Tetragonal Cs2MnF2Br4 from first principles

Cs2MnF2Br4 was derived from Cs2MnF2Cl4 (Fmmm; itself a constructed crystal) by replacing Cl by Br.

We optimised the atoms and lattice with plane-wave PBEsol in VASP, keeping the symmetry. We then ran the hybrid HSE06 (VASP) on the result. For comparison we relaxed it with the machine-learned potential MACE-MPA-0.

Computing times, on virtual CPUs of a shared Intel Xeon server
Method | k-points | One run
PBEsol (VASP) | 5×5×5 | not given
r2SCAN (GPAW) | 5×5×5 | 22 min on 8 CPUs
DD-RSH-CAM (VASP) | 3×3×3 | not given
HSE06 (VASP) | 3×3×3 | not given
MACE-MPA-0 | n/a | under 1 s on 1 CPU
PBEsol+DMFT (w2dynamics) | 6×6×6 | not given
One run is the wall time to compute the 9-atom cell from scratch, at fixed geometry with those k-points, plus any analysis of its bands, orbitals and charges, which differs between methods. One run of DD-RSH-CAM (VASP) leaves out the run for its permittivity. DMFT's k-points and times are for primitive cells, which can have fewer atoms, and one run covers its bands and all the iterations of its loop.

A machine-learned potential finds that this structure, once disturbed, distorts and gains at least 10 meV per atom. The formation energy's elemental references include the Br2 molecule and antiferromagnetic fcc Mn. The spins were started parallel, and another order may lie lower.

Band gap (eV): PBEsol gives 0.47, HSE06 gives 0.91
Formation energy (eV/atom): PBEsol gives −1.774
Spin moment per atom (μB): PBEsol gives 0.33, HSE06 gives 0.33
Volume per atom (Å³): PBEsol gives 30.29, MACE-MPA-0 gives 34.48

In PBEsol the valence edge is mainly Br p; the conduction edge is mainly Mn d and Br p. The hybrid DD-RSH-CAM in the program VASP disagrees on the band gap, giving 1.33 eV. GAM typically makes a semiconductor's gap 0.7 eV too narrow. GAM in the program VASP disagrees on the band gap, giving 0.06 eV. Dynamical mean-field theory (PBEsol+DMFT in w2dynamics; U = 6.8 eV and J = 0.76 eV on Mn d; a static U of 3 eV on Br p and 12 eV on F p) describes the paramagnet at 600 K. Such results depend on U and J, and a gap is typically 0.6 eV off. The paramagnet is an insulator, whose states are 1% Mn d just below the gap and 47% just above. It has a gap of about 1.1 eV and unscreened d moments of up to 3.2 μB.

At 0 K, MACE-MPA-0 finds a vibration that is very soft or unstable.

The crystal is tetragonal (I4/mmm). Its primitive cell in extended XYZ format, in Å:
9
Lattice="0 5.0901 5.2614 5.0901 0 5.2614 5.0901 5.0901 0" pbc="T T T"
F 5.09 5.09 1.803
F 5.09 5.09 8.72
Br 2.44 5.09 5.261
Br 7.74 5.09 5.261
Br 5.09 2.44 5.261
Br 5.09 7.74 5.261
Mn 0 0 0
Cs 2.545 2.545 2.631
Cs 7.635 7.635 7.892